Relaxed structures from a DFT study of interstitial H near the interface of amorphous Al2O3 on amorphous InGa3Zn2O8

They can include metastable forms and reference structures, such as a clean host or a free molecule. Learned potentials proposed many of the starting structures, and made any amorphous part.

A periodic cell (Al52Ga30HIn10O158Zn20, charge +1), relaxed in r2SCAN:
271
Lattice="11 0 0 0 11 0 0 0 25.3497" pbc="T T T"
O 7.847 9.362 0.219
Ga 8.346 3.946 0.285
O 0.272 9.912 0.309
In 2.56 3.776 0.496
Zn 7.495 0.303 0.714
Zn 3.623 0.569 0.659
O 5.562 7.188 0.727
Ga 9.556 9.111 0.942
Ga 5.508 5.221 0.959
Ga 3.453 7.337 1.004
O 3.644 5.441 1.118
O 5.756 3.165 1.208
O 9.02 5.48 1.205
O 1.516 7.723 1.186
In 10.995 6.263 1.349
O 3.026 2.158 1.684
O 8.926 2.843 1.655
O 3.271 10.005 1.701
O 0.315 0.981 1.803
Zn 10.852 2.857 1.783
Zn 1.407 9.721 1.944
O 8.941 10.562 2.139
O 6.214 0.315 2.191
O 0.89 4.449 2.17
O 9.829 7.839 2.345
Ga 5.99 2.065 2.62
O 5.982 5.488 2.794
Zn 8.285 6.399 2.799
O 3.902 7.76 2.802
O 7.226 7.98 3.094
Ga 10.231 0.356 3.21
Zn 8.618 3.656 3.34
Ga 5.6 7.26 3.37
Ga 3.827 9.783 3.438
Ga 2.822 1.944 3.467
In 7.255 9.995 3.485
O 0.352 9.821 3.624
O 0.878 6.665 3.75
O 4.617 2.519 3.876
Zn 4.771 4.553 3.927
O 7.227 2.409 3.955
Ga 1.269 4.758 4.009
Ga 10.678 8.066 3.983
O 2.85 0.27 4.112
O 9.963 1.879 4.285
O 8.673 5.236 4.335
Zn 2.727 7.093 4.321
O 5.388 9.693 4.388
O 1.716 2.917 4.509
O 3.07 5.185 4.635
O 8.68 10.665 4.907
O 2.913 8.853 5.042
Ga 8.273 1.496 5.232
O 5.145 7.175 5.19
Zn 1.597 10.317 5.157
Ga 5.473 2.413 5.57
O 5.88 4.229 5.634
O 10.015 7.97 5.65
O 0.498 4.685 5.754
Zn 10.639 2.922 5.891
Ga 4.587 8.809 5.988
O 6.615 1.075 6.093
In 7.775 4.979 6.253
Zn 4.774 5.823 6.44
O 8.706 2.841 6.516
In 2.405 3.847 6.506
Zn 10.735 6.293 6.601
O 4.007 2.414 6.713
In 9.112 9.564 6.709
O 0.517 10.278 6.689
O 4.502 10.416 6.981
O 7.077 9.144 7.194
O 0.925 2.458 7.427
O 1.343 7.036 7.418
Ga 6.274 10.778 7.422
O 9.203 5.675 7.505
O 3.586 5.07 7.735
O 6.299 5.984 7.661
Zn 1.457 0.569 7.777
O 4.2 8.023 7.805
Ga 0.84 8.715 7.763
O 8.843 0.238 8.096
Ga 4.41 1.922 8.435
In 8.031 2.209 8.516
O 10.105 8.802 8.461
O 6.103 1.187 8.681
Zn 2.858 6.677 8.704
Ga 3.832 9.774 8.674
In 6.174 7.813 8.777
O 3.123 0.731 8.876
O 1.998 9.53 8.884
Ga 5.467 4.816 8.981
O 7.138 3.995 9.12
Ga 0.374 2.743 9.213
Zn 8.786 5.122 9.292
O 9.658 3.219 9.548
O 4.492 3.295 9.649
O 5.505 9.735 9.569
O 0.251 0.874 9.697
O 1.611 3.965 9.818
Ga 9.583 10.946 9.805
Ga 9.502 7.908 9.936
O 4.861 6.292 9.965
O 7.776 7.322 9.98
Zn 1.91 0.047 10.365
O 10.057 6.233 10.401
Zn 6.291 0.259 10.555
O 8.202 1.023 10.566
O 2.087 6.931 10.595
Ga 3.079 3.355 10.818
O 9.805 9.485 10.986
In 0.746 5.399 11.203
O 3.029 9.799 11.275
O 2.451 1.751 11.487
In 9.169 2.608 11.685
Zn 7.867 6.318 11.744
Ga 4.461 6.363 11.769
Ga 2.205 8.298 11.862
O 5.32 1.043 12.041
O 3.543 4.677 12.036
O 0.015 3.539 12.071
O 8.211 4.466 12.135
O 6.099 6.91 12.413
Zn 3.687 0.17 12.495
O 10.297 1.053 12.803
Ga 1.072 1.554 12.764
Ga 9.875 9.128 12.846
O 3.504 7.483 12.949
O 8.527 7.85 12.964
O 0.653 8.351 12.98
O 0.681 5.666 13.301
Ga 6.197 1.875 13.39
O 1.983 0.053 13.459
Ga 6.766 8.255 13.532
O 8.042 2.119 13.614
O 5.998 3.686 13.666
Al 0.179 4.078 13.849
Zn 4.114 4.134 13.763
Al 7.841 4.101 13.825
O 6.589 10.051 13.759
O 1.39 2.787 14.031
Al 0.741 7.093 14.273
O 9.729 10.038 14.439
Ga 9.465 0.953 14.576
O 9.553 4.029 14.587
O 7.523 5.621 14.785
Al 3.775 7.519 14.777
O 4.226 5.723 14.997
O 5.539 1.373 15.102
O 5.789 7.632 15.082
O 3.421 9.313 15.079
Al 2.058 10.49 15.1
O 2.133 6.847 15.273
O 10.373 7.307 15.332
Al 6.505 10.858 15.296
O 3.333 3.451 15.509
Al 5.9 5.809 15.61
Al 8.809 6.518 15.708
Al 1.544 2.528 15.802
O 0.864 4.317 15.846
O 8.092 0.396 15.902
O 10.586 1.917 15.894
Al 2.567 5.162 15.853
Al 9.993 9.02 15.948
O 2.361 0.962 16.021
O 0.739 9.676 16.004
Al 4.846 2.719 16.147
O 8.303 8.234 16.076
Al 9.877 3.589 16.368
O 5.872 4.148 16.467
O 5.793 9.826 16.509
Al 6.633 8.23 16.729
Al 4.129 9.368 16.72
O 9.068 5.215 16.926
O 8.176 2.902 16.959
O 4.149 7.664 17.052
O 6.752 6.391 17.17
Al 7.388 4.455 17.352
Al 8.057 1.235 17.463
O 4.423 1.977 17.649
O 2.666 5.315 17.607
O 3.004 10.225 17.649
O 1.658 2.591 17.744
Al 1.251 9.656 17.723
Al 2.8 1.054 17.891
O 10.28 9.15 18.062
O 10.442 3.507 18.18
Al 2.959 6.988 18.156
O 1.509 7.994 18.195
O 6.638 0.643 18.336
Al 1.286 4.353 18.345
O 1.008 0.226 18.544
O 9.458 0.832 18.468
Al 0.028 1.814 18.47
O 6.939 8.564 18.457
O 0.236 5.777 18.585
Al 9.568 5.109 18.907
Al 7.348 6.863 18.924
Al 10.863 7.493 18.89
O 7.621 4.824 19.075
O 9.105 6.922 19.068
Al 5.248 1.602 19.201
Al 9.544 10.263 19.327
Al 6.476 10.087 19.366
O 3.506 0.992 19.657
O 4.834 9.37 19.692
O 3.499 6.804 19.815
O 6.084 2.946 20.134
O 1.929 4.247 20.097
O 6.055 6.465 20.093
O 0.558 1.894 20.187
O 8.053 10.078 20.231
Al 1.082 0.167 20.44
Al 6.281 4.729 20.535
O 5.807 0.497 20.63
O 9.887 4.794 20.64
O 0.339 7.589 20.622
O 2.235 9.79 20.598
Al 4.994 7.839 20.66
Al 3.907 10.546 20.664
O 10.543 10.325 20.752
Al 2.995 5.484 20.853
Al 1.323 3.01 21.243
O 4.449 4.615 21.403
Al 0.051 5.989 21.421
Al 6.673 1.852 21.484
Al 1.842 8.226 21.528
O 6.327 8.578 21.672
O 3.656 8.145 21.913
Al 7.702 9.561 21.895
O 8.365 2.328 22.004
O 7.345 4.865 22.036
O 1.794 6.158 22
Al 9.079 4.158 22.142
O 1.088 0.441 22.246
O 2.724 2.502 22.285
O 0.194 3.678 22.384
O 3.995 10.955 22.486
Al 10.722 10.213 22.578
Al 4.212 3.4 22.668
O 9.203 9.072 22.731
O 9.927 6.086 22.766
O 7.196 0.077 22.867
O 5.712 2.47 22.85
Al 2.552 0.847 23.041
O 0.92 8.87 23.041
Al 6.701 5.744 23.447
O 5.119 6.364 23.445
Al 8.506 1.321 23.487
Al 4.301 7.872 23.5
Al 5.461 10.778 23.514
Al 9.338 7.49 23.576
O 10.049 0.507 23.908
O 9.287 3.837 24.03
H 1.468 5.689 23.994
Al 0.035 3.842 24.067
O 7.676 7.101 24.074
O 5.428 9.13 24.171
O 4.104 3.464 24.435
O 2.934 7.951 24.621
O 2.133 0.571 24.701
O 1.093 5.159 24.732
Al 5.761 2.572 24.775
Al 1.131 8.445 24.796
O 5.181 0.836 24.897
O 7.574 1.897 24.885
O 6.699 4.597 24.872
O 10.37 7.701 25.011
Al 6.635 8.179 25.076
O 0.601 2.646 25.198
Al 0.439 0.761 25.283

A periodic cell (Al52Ga30HIn10O158Zn20, charge -1), relaxed in r2SCAN:
271
Lattice="11 0 0 0 11 0 0 0 25.3497" pbc="T T T"
Ga 8.38 3.958 0.22
O 7.873 9.394 0.179
O 0.295 9.935 0.271
In 2.57 3.79 0.502
Zn 7.569 0.353 0.722
Zn 3.646 0.581 0.666
O 5.566 7.19 0.659
Ga 5.522 5.227 0.949
Ga 9.577 9.129 0.918
Ga 3.47 7.36 0.987
O 3.661 5.462 1.082
O 9.048 5.502 1.109
O 5.754 3.187 1.177
O 1.534 7.751 1.168
In 0.028 6.276 1.367
O 8.955 2.857 1.583
O 3.046 2.166 1.674
O 3.299 9.992 1.667
O 0.336 0.996 1.769
Zn 10.877 2.869 1.759
Zn 1.424 9.756 1.928
O 0.935 4.442 2.139
O 8.973 10.592 2.092
O 6.234 0.338 2.151
O 9.838 7.859 2.321
Ga 6.002 2.087 2.601
Zn 8.295 6.408 2.731
O 6 5.505 2.768
O 3.933 7.762 2.781
O 7.231 8.009 2.989
Ga 10.248 0.375 3.204
Zn 8.691 3.647 3.309
Ga 5.631 7.274 3.37
Ga 3.848 9.783 3.413
Ga 2.837 1.954 3.463
In 7.277 10.017 3.46
O 0.371 9.835 3.606
O 0.881 6.667 3.688
O 7.263 2.44 3.897
O 4.633 2.526 3.861
Zn 4.788 4.569 3.918
Ga 1.285 4.755 3.994
Ga 10.688 8.075 3.968
O 2.862 0.265 4.074
O 9.976 1.943 4.226
O 8.702 5.266 4.263
Zn 2.727 7.101 4.277
O 5.412 9.693 4.362
O 1.731 2.925 4.503
O 3.083 5.208 4.61
O 8.732 10.701 4.851
O 2.944 8.847 5.019
Zn 1.624 10.308 5.149
Ga 8.284 1.529 5.194
O 5.213 7.18 5.183
Ga 5.46 2.427 5.573
O 5.89 4.237 5.607
O 0.511 4.716 5.734
O 10.057 7.987 5.65
Zn 10.648 2.947 5.877
O 6.623 1.079 6.033
Ga 4.621 8.81 5.971
In 7.81 5.012 6.19
Zn 4.815 5.827 6.432
O 8.7 2.881 6.478
In 2.412 3.877 6.521
Zn 10.763 6.31 6.609
O 3.996 2.406 6.712
In 9.138 9.59 6.683
O 0.586 10.279 6.717
O 4.53 10.42 6.968
O 7.098 9.145 7.177
O 0.915 2.494 7.418
Ga 6.314 10.795 7.375
O 9.212 5.701 7.489
O 1.335 7.038 7.503
Zn 1.497 0.639 7.723
O 3.636 5.076 7.743
O 6.343 5.969 7.655
O 4.238 8.018 7.765
Ga 0.863 8.739 7.815
O 8.83 0.27 8.047
Ga 4.412 1.908 8.432
In 8.025 2.239 8.483
O 10.116 8.899 8.514
O 6.109 1.173 8.662
Zn 2.916 6.702 8.695
Ga 3.864 9.763 8.655
In 6.21 7.808 8.761
O 3.12 0.709 8.873
Ga 5.48 4.809 8.974
O 2.061 9.435 8.978
Ga 0.367 2.743 9.214
O 7.145 3.999 9.21
Zn 8.794 5.146 9.27
O 9.649 3.227 9.533
O 5.497 9.696 9.605
O 0.25 0.867 9.695
O 4.504 3.273 9.659
Ga 9.589 10.907 9.748
O 1.636 3.956 9.805
O 4.882 6.298 9.944
O 7.81 7.277 9.983
Ga 9.525 7.909 9.95
Zn 1.892 0.014 10.347
O 10.143 6.245 10.351
Zn 6.297 0.241 10.542
O 8.203 0.985 10.551
O 2.26 6.918 10.695
Ga 3.091 3.34 10.818
O 9.794 9.476 11.021
In 0.818 5.418 11.158
O 3.004 9.843 11.364
O 2.449 1.762 11.538
In 9.119 2.588 11.632
Zn 7.785 6.296 11.735
Ga 4.35 6.41 11.717
Ga 2.205 8.338 11.932
O 5.325 1.052 12.043
O 10.996 3.519 11.974
O 3.512 4.681 12.04
O 8.242 4.476 12.179
O 6.026 6.914 12.398
Zn 3.664 0.234 12.518
Ga 1.062 1.584 12.799
O 10.28 1.107 12.851
Ga 9.835 9.096 12.857
O 3.485 7.498 13.02
O 8.485 7.819 12.993
O 0.635 8.339 13.019
O 0.643 5.644 13.292
Ga 6.184 1.881 13.395
O 1.957 0.102 13.521
Ga 6.714 8.243 13.515
O 8.026 2.133 13.647
O 5.989 3.692 13.69
Al 0.053 4.058 13.673
Al 7.832 4.087 13.848
Zn 4.115 4.167 13.756
O 6.57 10.039 13.774
O 1.278 2.864 14.089
Al 0.727 7.058 14.28
O 9.716 10.026 14.446
Ga 9.453 0.952 14.589
O 9.565 4.045 14.619
O 7.51 5.601 14.812
Al 3.755 7.514 14.829
O 4.218 5.717 15.036
O 5.524 1.369 15.113
O 5.784 7.623 15.1
O 3.383 9.315 15.114
Al 2.025 10.493 15.14
O 2.106 6.804 15.297
O 10.361 7.287 15.339
Al 6.491 10.854 15.302
O 3.312 3.44 15.505
Al 5.892 5.8 15.63
Al 8.799 6.501 15.722
Al 1.484 2.526 15.849
O 8.082 0.38 15.913
O 10.566 1.909 15.93
Al 2.585 5.141 15.895
Al 9.98 9.002 15.94
O 0.706 9.673 16.046
O 2.326 0.969 16.053
O 8.302 8.219 16.105
Al 4.822 2.709 16.154
O 0.893 4.293 16.16
Al 9.882 3.586 16.403
O 5.85 4.135 16.491
O 5.776 9.823 16.518
Al 6.623 8.227 16.733
Al 4.11 9.383 16.742
O 9.046 5.202 16.945
O 8.158 2.888 16.954
O 4.128 7.675 17.046
O 6.734 6.385 17.187
Al 7.375 4.435 17.361
Al 8.052 1.225 17.471
O 2.729 5.327 17.642
O 4.397 1.958 17.657
O 2.965 10.217 17.668
O 1.637 2.542 17.82
Al 1.212 9.635 17.771
Al 2.77 1.043 17.918
O 10.277 9.121 18.12
O 10.385 3.476 18.227
Al 1.252 4.366 18.212
Al 2.961 6.998 18.172
O 1.494 7.972 18.231
O 6.626 0.631 18.332
O 9.443 0.825 18.491
Al 0.011 1.814 18.535
O 6.935 8.559 18.462
O 0.971 0.207 18.595
O 0.197 5.758 18.561
Al 9.552 5.078 18.946
Al 7.336 6.856 18.93
Al 10.846 7.453 18.947
O 7.594 4.797 19.087
O 9.081 6.889 19.115
Al 5.228 1.573 19.202
Al 9.551 10.258 19.346
Al 6.473 10.079 19.378
O 3.491 0.958 19.673
O 4.823 9.364 19.665
O 3.513 6.838 19.826
O 1.926 4.297 20.047
O 6.059 2.924 20.121
O 6.035 6.458 20.081
O 8.054 10.084 20.23
O 0.546 1.893 20.255
Al 1.073 0.155 20.475
Al 6.229 4.716 20.51
O 5.807 0.476 20.62
O 2.199 9.755 20.59
O 9.859 4.725 20.676
O 0.333 7.478 20.668
Al 4.995 7.844 20.655
Al 3.873 10.491 20.671
Al 3.005 5.498 20.827
O 10.53 10.322 20.783
Al 1.407 3.042 21.194
O 4.444 4.599 21.36
Al 6.661 1.827 21.469
Al 0.128 5.827 21.514
Al 1.836 8.172 21.542
O 6.349 8.583 21.631
O 3.68 8.223 21.9
Al 7.713 9.567 21.893
O 8.342 2.345 21.961
O 7.275 4.888 22.02
O 1.889 6.221 22.023
Al 8.943 4.189 22.119
O 2.775 2.462 22.226
O 1.106 0.413 22.273
O 0.489 3.948 22.361
O 4.006 10.944 22.475
Al 4.22 3.4 22.646
Al 10.724 10.201 22.601
O 9.202 9.068 22.732
O 7.203 0.101 22.839
O 5.717 2.475 22.828
O 9.91 6.054 22.787
Al 2.577 0.845 23.039
O 0.917 8.853 23.036
Al 6.665 5.781 23.436
O 5.083 6.376 23.368
Al 8.52 1.36 23.462
Al 4.305 7.9 23.485
Al 5.473 10.797 23.504
Al 9.345 7.484 23.572
O 10.047 0.523 23.882
O 9.326 3.765 23.922
Al 0.079 3.911 24.017
O 7.665 7.123 24.043
H 1.521 5.741 24.052
O 5.453 9.146 24.143
O 4.101 3.482 24.405
O 2.944 7.974 24.601
O 2.16 0.6 24.698
Al 5.761 2.589 24.757
O 6.715 4.608 24.828
O 1.101 5.215 24.766
Al 1.14 8.456 24.792
O 5.175 0.861 24.867
O 7.574 1.925 24.85
O 10.379 7.721 24.997
O 0.61 2.674 25.127
Al 6.657 8.213 25.071
Al 0.459 0.788 25.261

A periodic cell (Al52Ga30HIn10O158Zn20, charge -1), relaxed in r2SCAN:
271
Lattice="11 0 0 0 11 0 0 0 25.3497" pbc="T T T"
Ga 8.346 3.93 0.218
O 7.881 9.383 0.172
O 0.282 9.909 0.258
In 2.485 3.868 0.471
O 5.551 7.165 0.614
Zn 7.613 0.357 0.741
Zn 3.599 0.638 0.692
Ga 9.581 9.091 0.92
Ga 5.509 5.217 0.956
Ga 3.435 7.341 0.994
O 3.654 5.46 1.123
O 8.979 5.486 1.084
O 5.757 3.19 1.187
In 0.018 6.188 1.24
O 1.517 7.739 1.17
O 8.943 2.831 1.579
O 2.994 2.243 1.661
O 3.295 10.02 1.664
O 0.339 0.956 1.782
Zn 10.878 2.831 1.756
Zn 1.423 9.737 1.917
O 6.257 0.34 2.144
O 8.984 10.559 2.094
O 0.849 4.423 2.233
O 9.866 7.794 2.294
Ga 6.013 2.082 2.604
Zn 8.304 6.403 2.718
O 5.999 5.508 2.767
O 3.942 7.781 2.768
O 7.23 8.011 2.955
Ga 10.251 0.345 3.219
Zn 8.695 3.649 3.292
Ga 5.635 7.275 3.358
Ga 3.851 9.802 3.407
Ga 2.821 1.981 3.453
In 7.282 10.011 3.457
O 0.374 9.805 3.6
O 0.94 6.681 3.753
O 7.268 2.442 3.901
O 4.634 2.518 3.851
Zn 4.786 4.56 3.907
Ga 10.706 8.037 3.944
Ga 1.277 4.778 4.028
O 2.852 0.285 4.056
O 9.988 1.93 4.221
O 8.71 5.261 4.253
Zn 2.769 7.11 4.304
O 5.419 9.719 4.355
O 1.743 2.932 4.541
O 3.102 5.205 4.635
O 8.742 10.701 4.84
O 2.97 8.871 5.018
Zn 1.626 10.307 5.131
Ga 8.298 1.533 5.191
O 5.22 7.195 5.17
Ga 5.469 2.424 5.564
O 5.899 4.234 5.595
O 10.048 7.977 5.624
O 0.515 4.715 5.766
Zn 10.675 2.933 5.86
O 6.641 1.088 6.041
Ga 4.647 8.832 5.965
In 7.821 5.011 6.179
Zn 4.826 5.826 6.409
O 8.721 2.886 6.47
In 2.426 3.874 6.524
Zn 10.767 6.321 6.606
O 4.011 2.404 6.712
In 9.142 9.573 6.663
O 0.601 10.28 6.709
O 4.554 10.434 6.975
O 7.098 9.135 7.157
O 0.929 2.486 7.415
Ga 6.345 10.799 7.383
O 9.206 5.728 7.483
O 1.344 7.042 7.503
O 6.349 5.967 7.637
Zn 1.522 0.64 7.702
O 3.657 5.075 7.738
O 4.249 8.027 7.752
Ga 0.877 8.745 7.81
O 8.804 0.257 8.034
Ga 4.423 1.902 8.43
In 8.027 2.245 8.466
O 10.123 8.899 8.496
O 6.117 1.172 8.669
Zn 2.936 6.71 8.671
In 6.219 7.801 8.747
Ga 3.879 9.765 8.651
O 3.127 0.707 8.875
Ga 5.477 4.807 8.954
O 2.076 9.425 8.982
Ga 0.368 2.736 9.203
O 7.146 4.001 9.202
Zn 8.797 5.149 9.257
O 9.651 3.23 9.517
O 5.508 9.688 9.609
O 0.244 0.863 9.688
O 4.51 3.268 9.658
Ga 9.582 10.906 9.731
O 1.643 3.946 9.796
O 4.893 6.298 9.929
Ga 9.533 7.898 9.924
O 7.818 7.26 9.973
Zn 1.886 0.01 10.334
O 10.169 6.244 10.331
Zn 6.301 0.24 10.542
O 8.206 0.984 10.549
O 2.31 6.917 10.709
Ga 3.096 3.329 10.812
O 9.788 9.467 10.999
In 0.839 5.417 11.141
O 3 9.855 11.371
O 2.446 1.76 11.548
In 9.112 2.6 11.611
Zn 7.745 6.295 11.721
Ga 4.306 6.424 11.686
Ga 2.2 8.353 11.934
O 5.324 1.055 12.043
O 10.987 3.529 11.957
O 3.5 4.682 12.032
O 8.226 4.482 12.179
O 5.99 6.921 12.39
Zn 3.657 0.245 12.521
Ga 1.058 1.579 12.804
Ga 9.816 9.081 12.823
O 10.273 1.127 12.851
O 3.465 7.505 13.034
O 8.459 7.816 12.989
O 0.624 8.336 13.009
O 0.668 5.635 13.283
Ga 6.179 1.885 13.393
O 1.948 0.1 13.539
Ga 6.687 8.245 13.501
O 8.02 2.144 13.655
O 5.978 3.693 13.71
Al 0.041 4.061 13.65
Zn 4.109 4.19 13.747
Al 7.823 4.091 13.847
O 6.55 10.037 13.782
O 1.258 2.869 14.091
Al 0.738 7.05 14.262
O 9.703 10.032 14.403
Ga 9.439 0.964 14.576
O 9.564 4.066 14.619
O 7.5 5.603 14.819
Al 3.743 7.52 14.83
O 4.21 5.727 15.049
O 5.52 1.372 15.113
O 5.78 7.629 15.11
O 3.365 9.31 15.141
Al 2.009 10.493 15.16
O 2.096 6.809 15.315
O 10.353 7.283 15.297
Al 6.478 10.855 15.307
O 3.302 3.449 15.502
Al 5.885 5.812 15.639
Al 8.799 6.498 15.71
Al 1.474 2.535 15.847
O 8.079 0.376 15.91
O 10.553 1.917 15.935
Al 2.585 5.146 15.906
Al 9.97 8.997 15.858
O 2.305 0.977 16.062
Al 4.821 2.722 16.137
O 8.316 8.222 16.116
O 0.669 9.679 16.068
O 0.89 4.301 16.179
Al 9.87 3.593 16.398
O 5.84 4.15 16.502
O 5.769 9.824 16.532
Al 6.628 8.232 16.74
Al 4.1 9.381 16.765
O 8.149 2.894 16.954
O 9.041 5.215 16.95
O 4.137 7.675 17.08
O 6.74 6.396 17.198
Al 7.371 4.447 17.358
Al 8.053 1.225 17.467
O 4.399 1.964 17.636
O 2.721 5.324 17.663
O 2.944 10.224 17.673
O 1.631 2.555 17.833
Al 1.182 9.637 17.799
Al 2.764 1.055 17.915
O 10.373 3.481 18.223
Al 1.219 4.371 18.189
Al 2.962 6.997 18.188
O 10.31 9.104 18.228
O 6.628 0.63 18.334
O 1.51 7.979 18.267
O 9.436 0.819 18.498
Al -0.001 1.819 18.53
O 6.953 8.565 18.471
O 0.965 0.227 18.607
O 0.175 5.765 18.551
Al 9.542 5.076 18.959
Al 7.346 6.863 18.951
Al 10.873 7.446 19
O 7.596 4.806 19.086
Al 5.236 1.588 19.176
O 9.093 6.89 19.205
Al 6.466 10.076 19.376
Al 9.538 10.259 19.375
O 3.498 1.003 19.657
O 4.809 9.36 19.668
O 3.497 6.821 19.855
O 6.089 2.908 20.109
O 1.852 4.332 20.091
O 6.023 6.452 20.08
O 0.508 1.911 20.263
O 8.036 10.106 20.254
Al 1.049 0.189 20.485
Al 6.248 4.703 20.5
O 5.768 0.467 20.611
O 2.222 9.832 20.583
O 9.85 4.666 20.679
O 0.517 7.343 20.713
Al 4.981 7.842 20.668
Al 3.919 10.561 20.662
Al 3.056 5.431 20.784
O 10.54 10.291 20.799
Al 1.361 3.039 21.231
O 4.459 4.539 21.331
Al 6.65 1.803 21.473
Al 0.112 5.722 21.543
Al 1.848 8.336 21.532
O 6.321 8.584 21.634
O 3.635 8.215 21.911
Al 7.683 9.568 21.91
O 8.328 2.326 21.961
O 7.262 4.875 22.017
Al 8.918 4.159 22.133
O 2.75 2.46 22.227
O 1.984 6.047 22.162
O 1.077 0.432 22.282
O 0.465 3.962 22.405
O 3.993 10.954 22.483
Al 4.211 3.37 22.648
Al 10.692 10.211 22.625
O 9.182 9.056 22.718
O 7.169 0.106 22.837
O 5.701 2.451 22.826
O 9.88 6.059 22.752
O 0.916 8.868 23.027
Al 2.554 0.843 23.054
H 2.108 5.826 23.102
O 5.052 6.375 23.288
Al 6.632 5.771 23.429
Al 8.502 1.357 23.47
Al 4.306 7.911 23.494
Al 5.448 10.818 23.538
Al 9.315 7.473 23.558
O 10.005 0.486 23.877
O 9.297 3.767 23.92
O 7.634 7.115 24.025
Al 0.059 3.951 24.092
O 5.45 9.154 24.147
O 4.075 3.5 24.398
O 2.936 7.958 24.593
O 2.141 0.574 24.703
Al 5.737 2.606 24.769
O 6.669 4.583 24.803
Al 1.128 8.414 24.791
O 5.134 0.886 24.884
O 7.554 1.919 24.853
O 1.014 5.188 24.899
O 10.359 7.711 24.965
O 0.526 2.601 25.11
Al 6.656 8.212 25.078
Al 0.44 0.761 25.271
